Relaxed surfaces of NdRhO3 (Pnma)

Miller indices refer to the conventional cell with roughly a = 5.8 Å, b = 7.8 Å, c = 5.4 Å. A slab's termination, or an adsorbate's site, needn't be the most stable one. Unless it was free, the lattice is the bulk crystal's, which may come from another functional.

A (001) slab (8 Nd, 24 O and 8 Rh atoms), relaxed in r2SCAN:
40
Lattice="5.8252 0 0 0 7.7926 0 0 0 25.568" pbc="T T F"
O 3.906 4.076 7.912
O 3.906 7.612 7.912
O 5.636 1.948 8.283
Nd 2.666 5.844 8.645
Nd 3.316 1.948 8.773
Rh 5.653 0.03 8.864
Rh 5.653 3.867 8.864
O 0.272 5.844 9.167
O 1.732 0.402 9.779
O 1.732 3.494 9.779
O 4.709 0.398 10.559
O 4.709 3.498 10.559
O 3.174 5.844 10.848
Nd 0.514 1.948 11.298
Rh 2.93 3.897 11.434
Rh 2.93 7.792 11.434
Nd 5.487 5.844 11.518
O 2.758 1.948 12.035
O 1.196 4.336 12.469
O 1.196 7.353 12.469
O 4.109 4.336 13.099
O 4.109 7.353 13.099
O 5.671 1.948 13.533
Rh 0.017 3.897 14.134
Nd 2.574 5.844 14.05
Rh 0.017 7.792 14.134
Nd 3.427 1.948 14.27
O 0.262 5.844 14.72
O 1.796 0.398 15.009
O 1.796 3.498 15.009
O 4.645 0.402 15.789
O 4.645 3.494 15.789
O 3.185 5.844 16.401
Rh 2.741 0.03 16.704
Rh 2.741 3.867 16.704
Nd 0.403 1.948 16.795
Nd 5.579 5.844 16.924
O 2.723 1.948 17.285
O 0.993 4.076 17.656
O 0.993 7.612 17.656

A (111) slab (12 Nd, 36 O and 12 Rh atoms), relaxed in r2SCAN with the first 23 atoms held:
60
Lattice="7.9211 0 0 3.6373 8.7353 0 0 0 26.5517" pbc="T T F"
O 7.707 6.772 11.281
O 2.63 0.483 11.668
O 7.944 3.892 11.749
Rh 4.284 8.644 11.897
Rh 8.244 8.644 11.897
O 4.907 4.66 12.045
O 10.221 8.069 12.126
O 5.144 1.78 12.512
Nd 2.879 5.922 12.958
O 2.63 3.229 13.059
Nd 6.662 5.835 13.13
O 8.316 1.393 13.276
O 4.907 7.405 13.436
Rh 4.607 3.384 13.658
Rh 8.568 3.384 13.658
O 7.944 8.098 13.88
O 8.82 5.375 14.039
Nd 2.552 0.933 14.185
O 6.584 3.54 14.256
Nd 6.335 0.846 14.357
O 4.07 4.988 14.803
O 10.552 7.435 15.189
O 4.307 2.108 15.27
O 6.42 1.498 7.992
O 4.181 8.205 8.107
Rh 8.338 1.374 8.5
Rh 4.608 1.676 8.513
O 8.391 6.528 8.66
O 2.478 1.273 8.801
O 8.405 3.39 9.183
Nd 6.407 7.737 9.319
O 6.252 5.054 9.519
Nd 10.314 7.593 9.49
O 4.111 3.192 9.743
O 4.864 0.32 9.927
Rh 8.2 5.201 10.089
Rh 4.399 5.129 10.175
O 7.926 1.072 10.408
Nd 6.313 2.787 10.602
O 4.521 7.098 10.611
Nd 2.089 2.698 10.737
O 2.325 5.331 10.655
Rh 4.593 6.849 15.403
Rh 8.547 6.818 15.484
O 1.331 2.951 15.6
O 6.572 6.246 15.772
O 5.125 8.7 15.99
Nd 7.205 4.034 16.449
O 6.901 1.425 16.617
Nd 3.116 4.168 16.747
O 8.255 8.317 16.946
Rh 4.838 1.675 17.146
O 9.069 5.644 17.108
Rh 1.031 1.595 17.205
O 4.276 6.301 17.365
O 5.228 3.566 17.55
Nd 10.533 7.896 17.552
O 2.938 1.83 17.82
Nd 6.153 7.782 17.801
O 0.741 0.201 18.659
